Relaxed structures: MgS0.4375Se0.4375Te0.125/Hg0.5625Zn0.4375S0.8125Te0.1875 on InP(001)

Each layer is strained to the substrate's lattice, and an alloy is one quasirandom cell.

Bulk MgS0.4375Se0.4375Te0.125, strained in its (001) plane (16 Mg, 7 S, 7 Se and 2 Te atoms), relaxed in r2SCAN+rVV10:
32
Lattice="8.3226 0 0 0 8.3226 0 0 0 11.6929" pbc="T T T"
Mg 4.264 4.095 0.535
Mg 8.209 3.978 0.63
Mg 4.1 0.082 0.74
Mg 0.068 0.174 0.807
S 2.092 0.049 2.21
Se 6.236 0.048 2.204
Te 2.096 4.118 2.208
Se 6.218 4.114 2.206
Mg 6.25 6.245 3.658
Mg 2.077 6.417 3.697
Mg 2.019 1.908 3.807
Mg 6.304 2.077 3.769
S 8.32 2.039 5.207
Se 4.165 2.055 5.17
Se 4.167 6.293 5.189
Se 8.321 6.279 5.202
Mg 0.064 4.094 6.592
Mg 4.096 4.151 6.604
Mg 4.165 0.044 6.703
Mg 8.318 0.064 6.694
S 2.09 0.061 8.028
S 6.234 0.051 8.018
S 2.088 4.103 8.023
Se 6.234 4.088 8.03
Mg 2.186 6.242 9.262
Mg 6.136 6.308 9.314
Mg 6.237 1.978 9.54
Mg 2.085 2.079 9.49
S 0.006 2.023 10.871
S 4.155 2.03 10.886
Te 0.012 6.287 10.894
Se 4.149 6.299 10.9

Bulk Hg0.5625Zn0.4375S0.8125Te0.1875, strained in its (001) plane (9 Hg, 13 S, 3 Te and 7 Zn atoms), relaxed in r2SCAN+rVV10:
32
Lattice="8.3226 0 0 0 8.3226 0 0 0 11.3" pbc="T T T"
Hg 8.291 0.042 0.283
Hg 4.159 0.085 0.555
Zn 4.179 4.126 0.628
Hg 8.284 4.137 0.767
S 2.222 4.145 1.91
S 2.009 8.214 1.958
S 6.112 4.071 2.066
Te 6.336 0.073 2.254
Hg 2.014 1.994 3.344
Hg 2.036 6.146 3.486
Zn 6.399 2.325 3.573
Hg 6.22 6.051 3.771
S 8.279 2.322 4.942
Te 4.225 2.225 4.98
S 4.057 6.034 5.131
S 0.067 6.106 5.142
Hg 8.32 0.139 6.335
Zn 0.029 4.154 6.446
Hg 4.046 8.209 6.405
Zn 4.135 4.244 6.615
S 2.056 4.048 7.722
S 6.256 4.176 7.77
S 2.033 0.142 7.969
Te 6.217 8.294 8.092
Zn 2.114 2.176 9.141
Zn 6.216 2.334 9.232
Hg 2.176 6.189 9.17
Zn 6.258 5.964 9.29
S 0.029 2.218 10.319
S 4.139 2.283 10.45
S 8.256 6.112 10.451
S 4.313 6.06 10.606

A superlattice of the two layers (15 Hg, 24 Mg, 28 S, 12 Se, 8 Te and 9 Zn atoms), relaxed in r2SCAN:
96
Lattice="8.3226 0 0 0 8.3226 0 0 0 34.5096" pbc="T T T"
Mg 8.219 4.172 0.623
Mg 0.018 0.028 0.71
Mg 4.239 4.341 0.9
Mg 4.096 8.164 1.037
Se 6.309 4.19 2.332
S 1.98 8.312 2.264
Se 6.312 8.297 2.305
Te 1.982 4.169 2.35
Mg 1.976 1.88 3.807
Mg 6.33 2.069 3.774
Mg 6.291 6.256 3.831
Mg 2.011 6.439 3.83
Se 4.154 2.04 5.121
S 8.314 2.033 5.234
Se 4.145 6.282 5.243
Se 8.32 6.277 5.363
Mg 0.07 4.053 6.63
Mg 4.087 4.103 6.6
Mg 4.164 0.063 6.693
Mg 8.313 0.1 6.731
S 2.095 0.078 8.004
S 6.222 0.072 7.994
S 2.094 4.082 8.018
Se 6.225 4.072 8.013
Mg 2.168 6.247 9.193
Mg 6.154 6.314 9.242
Mg 6.248 1.975 9.508
Mg 2.088 2.069 9.459
S 0.015 2.002 10.82
S 4.159 2.017 10.793
Te 0.013 6.309 10.836
Se 4.15 6.304 10.789
Mg 4.279 4.092 12.071
Mg 8.228 3.981 12.219
Mg 4.094 0.079 12.301
Mg 0.088 0.175 12.47
Te 2.141 4.098 13.733
Se 6.207 4.083 13.731
S 2.148 0.051 13.824
Se 6.198 0.052 13.781
Mg 6.196 6.213 15.139
Mg 2.204 6.368 15.222
Mg 6.254 2.084 15.326
Mg 2.107 1.946 15.378
Se 0.02 6.205 16.49
S 0.011 2.08 16.593
Se 4.189 2.154 16.83
Se 4.223 6.107 16.773
Hg 8.279 8.31 18.027
Hg 8.286 4.157 18.163
Zn 4.189 4.136 18.269
Hg 4.135 8.27 18.333
S 2.172 4.172 19.472
S 6.175 4.1 19.626
S 1.979 8.222 19.685
Te 6.346 0.051 19.957
Hg 2 2.072 20.965
Hg 2.003 6.102 21.133
Zn 6.429 2.362 21.153
Hg 6.247 6.001 21.422
Te 4.245 2.253 22.555
S 8.274 2.335 22.568
S 4.061 6.04 22.735
S 0.069 6.11 22.805
Hg 8.316 0.161 23.969
Hg 4.065 8.241 23.982
Zn 0.022 4.151 24.073
Zn 4.143 4.249 24.211
S 2.065 4.049 25.301
S 6.249 4.176 25.37
S 2.05 0.144 25.568
Te 6.206 8.292 25.712
Zn 2.114 2.191 26.717
Zn 6.208 2.341 26.832
Hg 2.182 6.176 26.753
Zn 6.239 5.943 26.902
S 0.035 2.269 27.901
S 4.124 2.323 28.028
S 8.257 6.073 28.039
S 4.296 6.045 28.209
Hg 0.007 0.046 29.048
Hg 4.088 0.113 29.387
Zn 4.159 4.126 29.556
Hg 8.305 4.14 29.727
S 1.978 8.262 30.791
S 2.231 4.15 30.894
Te 6.326 0.108 30.962
S 6.101 4.044 31
Hg 2.054 1.969 32.314
Hg 2.089 6.248 32.364
Zn 6.361 2.225 32.45
Hg 6.164 6.159 32.494
S 8.236 2.101 33.821
Te 4.256 2.06 33.945
S 0.014 6.262 33.909
S 4.097 6.286 34.004
